Relaxed structures: MgTl2SiSe4

In MgTl2SiSe4, one Se atom in 16 was replaced by P, As or Bi. All runs used one cell of 32 atoms, in which the atoms and the lattice relaxed.

P substituting for Se in MgTl2SiSe4 (I-42m), 1 in 16, relaxed in r2SCAN (VASP):
32
Lattice="0.0489 8.0733 -6.5581 8.0532 0.0289 6.534 8.0733 0.0489 -6.5581" pbc="T T T"
Se 6.846 6.846 -8.43
Se 10.843 5.382 -7.983
Tl 12.116 8.103 -6.564
Tl 8.002 4.177 -6.514
Tl 4.177 8.002 -6.514
Se 5.347 5.347 -5.17
Se 13.419 5.395 -5.183
Se 10.857 2.832 -5.146
Se 6.773 1.311 -4.719
Se 1.311 6.773 -4.719
Se 9.374 6.812 -4.726
Si 8.099 0.075 -3.275
Mg 4.107 4.107 -3.281
Mg 12.165 4.141 -3.295
Si 8.067 8.067 -3.315
Tl 4.005 0.098 -3.244
Tl 11.831 0.318 -3.247
Tl 8.343 3.807 -3.247
Tl 0.098 4.005 -3.244
Se 1.244 1.244 -1.87
P 9.369 1.345 -1.946
Se 6.772 6.772 -1.925
Se 5.333 2.769 -1.425
Se 13.391 2.804 -1.436
Se 10.828 5.366 -1.436
Mg 8.133 0.108 -0.055
Tl 8.054 4.043 -0.006
Si 4.057 4.057 -0.024
Si 12.108 4.084 -0.023
Mg 8.056 8.056 -0.048
Se 10.845 2.82 1.421
Se 6.763 1.301 1.832

P substituting for Se in MgTl2SiSe4 (I-42m), 1 in 16, relaxed in PBEsol (VASP):
32
Lattice="0.0452 7.8227 -6.5091 7.8465 0.069 6.5386 7.8227 0.0452 -6.5091" pbc="T T T"
Tl 7.866 3.995 -9.775
Se 6.606 6.606 -8.359
Se 10.474 5.278 -7.903
Si 3.946 3.946 -6.5
Tl 7.816 3.937 -6.5
Tl 3.937 7.816 -6.5
Se 10.5 2.723 -5.067
Se 5.256 5.256 -5.13
Se 13.086 5.308 -5.111
Se 6.548 1.344 -4.654
Se 1.344 6.548 -4.654
Se 9.156 6.575 -4.645
Tl 3.95 0.044 -3.266
Si 7.904 0.127 -3.197
Tl 11.605 0.23 -3.214
Tl 8.008 3.827 -3.214
Mg 4.017 4.017 -3.236
Mg 11.809 4.032 -3.227
Si 7.848 7.848 -3.236
P 9.174 1.397 -1.854
Se 6.529 6.529 -1.875
Se 1.229 1.229 -1.829
Se 5.233 2.651 -1.394
Se 13.065 2.705 -1.37
Se 10.482 5.287 -1.37
Mg 7.881 0.103 -0.03
Tl 11.555 0.128 0.002
Tl 7.906 3.777 0.002
Si 3.96 3.96 0.011
Mg 7.794 7.794 0.027
Se 10.528 2.75 1.502
Se 6.529 1.333 1.864

As substituting for Se in MgTl2SiSe4 (I-42m), 1 in 16, relaxed in r2SCAN (VASP):
32
Lattice="0.0732 8.1022 -6.5239 8.1238 0.0947 6.5513 8.1022 0.0732 -6.5239" pbc="T T T"
Se 6.901 6.901 -8.435
Se 10.909 5.442 -7.927
Tl 8.024 3.933 -6.499
Tl 3.933 8.025 -6.499
Mg 8.132 8.132 -6.528
Tl 11.878 8.169 -6.48
Se 5.405 5.405 -5.185
Se 13.528 5.498 -5.173
Se 10.961 2.932 -5.053
Se 6.834 1.372 -4.684
Se 1.372 6.834 -4.684
Se 9.459 6.895 -4.648
Si 8.163 0.134 -3.256
Tl 4.196 0.199 -3.256
Tl 0.199 4.196 -3.256
Mg 4.199 4.199 -3.256
Tl 12.176 0.416 -3.208
Tl 8.445 4.147 -3.208
Mg 12.303 4.274 -3.246
Si 8.168 8.168 -3.236
Se 6.839 6.839 -1.91
Se 1.219 1.219 -1.807
As 9.478 1.449 -1.809
Se 5.369 2.807 -1.403
Se 13.481 2.888 -1.385
Se 10.918 5.452 -1.385
Tl 8.095 3.776 0.043
Si 4.107 4.107 0.002
Si 12.21 4.181 0.026
Mg 8.067 8.067 0.018
Se 10.97 2.941 1.509
Se 6.822 1.356 1.875

As substituting for Se in MgTl2SiSe4 (I-42m), 1 in 16, relaxed in PBEsol (VASP):
32
Lattice="0.0457 7.8342 -6.506 7.8754 0.0868 6.5589 7.8342 0.0457 -6.506" pbc="T T T"
Se 6.62 6.62 -8.359
Se 10.506 5.3 -7.887
Tl 7.843 3.911 -6.511
Si 3.957 3.957 -6.494
Tl 3.911 7.843 -6.511
Se 10.53 2.741 -5.052
Se 5.271 5.271 -5.127
Se 13.113 5.325 -5.088
Se 6.555 1.347 -4.659
Se 1.347 6.555 -4.659
Se 9.18 6.595 -4.61
Tl 3.963 0.044 -3.274
Tl 0.044 3.963 -3.274
Si 7.908 0.119 -3.218
Tl 11.697 0.194 -3.23
Tl 7.983 3.908 -3.23
Mg 4.031 4.031 -3.225
Mg 11.83 4.041 -3.201
Si 7.874 7.874 -3.206
Se 6.549 6.549 -1.852
Se 1.222 1.222 -1.82
As 9.255 1.466 -1.81
Se 5.254 2.672 -1.381
Se 13.102 2.73 -1.341
Se 10.519 5.314 -1.341
Mg 7.861 0.072 0.009
Tl 11.571 0.136 0.022
Tl 7.925 3.782 0.022
Si 3.978 3.978 0.025
Mg 7.81 7.81 0.053
Se 10.571 2.783 1.535
Se 6.549 1.346 1.896

Bi substituting for Se in MgTl2SiSe4 (I-42m), 1 in 16, spin-polarized, relaxed in r2SCAN (VASP):
32
Lattice="0.0039 8.1249 -6.5426 8.1972 0.0762 6.6328 8.1249 0.0039 -6.5426" pbc="T T T"
Si 8.145 8.145 -9.868
Tl 8.055 4.173 -9.79
Tl 4.173 8.055 -9.79
Se 6.864 6.864 -8.418
Se 10.963 5.413 -7.924
Tl 8.184 3.879 -6.526
Si 4.095 4.095 -6.532
Mg 8.08 8.08 -6.453
Se 10.964 2.843 -5.12
Se 5.392 5.392 -5.138
Se 13.511 5.39 -5.065
Se 6.797 1.265 -4.734
Se 1.265 6.797 -4.734
Se 9.45 6.874 -4.579
Tl 8.069 4.267 -3.262
Tl 4.267 8.069 -3.262
Mg 4.114 4.113 -3.243
Mg 12.205 4.084 -3.197
Si 8.181 8.181 -3.19
Se 1.243 1.243 -1.844
Bi 9.683 1.562 -1.801
Se 6.869 6.869 -1.812
Se 5.409 2.838 -1.382
Se 13.556 2.873 -1.315
Se 10.994 5.435 -1.315
Tl 3.875 0.059 0.016
Si 4.124 4.124 0.022
Tl 12.135 0.092 0.129
Tl 8.213 4.014 0.129
Mg 8.126 8.126 0.076
Se 11.028 2.907 1.545
Se 6.871 1.325 1.964

Bi substituting for Se in MgTl2SiSe4 (I-42m), 1 in 16, spin-polarized, relaxed in PBEsol (VASP) (doubtful):
32
Lattice="0.0086 7.8834 -6.5015 7.9669 0.0921 6.6076 7.8834 0.0086 -6.5015" pbc="T T T"
Se 6.639 6.639 -8.356
Se 10.6 5.319 -7.863
Tl 7.935 3.881 -6.509
Si 3.984 3.984 -6.483
Mg 7.861 7.861 -6.405
Se 10.598 2.723 -5.071
Se 5.29 5.29 -5.085
Se 13.169 5.294 -5.018
Se 6.567 1.295 -4.693
Se 1.295 6.567 -4.693
Se 9.217 6.618 -4.538
Si 7.934 0.06 -3.277
Tl 7.824 4.029 -3.253
Tl 4.029 7.824 -3.253
Mg 4.001 4.001 -3.208
Mg 11.845 3.97 -3.154
Si 7.929 7.929 -3.155
Tl 15.806 4.079 -3.149
Tl 11.954 7.931 -3.149
Se 1.234 1.234 -1.843
Se 6.607 6.607 -1.779
Bi 9.487 1.613 -1.747
Se 5.31 2.716 -1.362
Se 13.225 2.768 -1.281
Se 10.643 5.351 -1.281
Tl 3.873 0.052 -0.007
Si 4.009 4.009 0.038
Tl 11.822 0.091 0.115
Tl 7.966 3.948 0.115
Mg 7.895 7.895 0.095
Se 10.677 2.802 1.568
Se 6.61 1.333 1.963
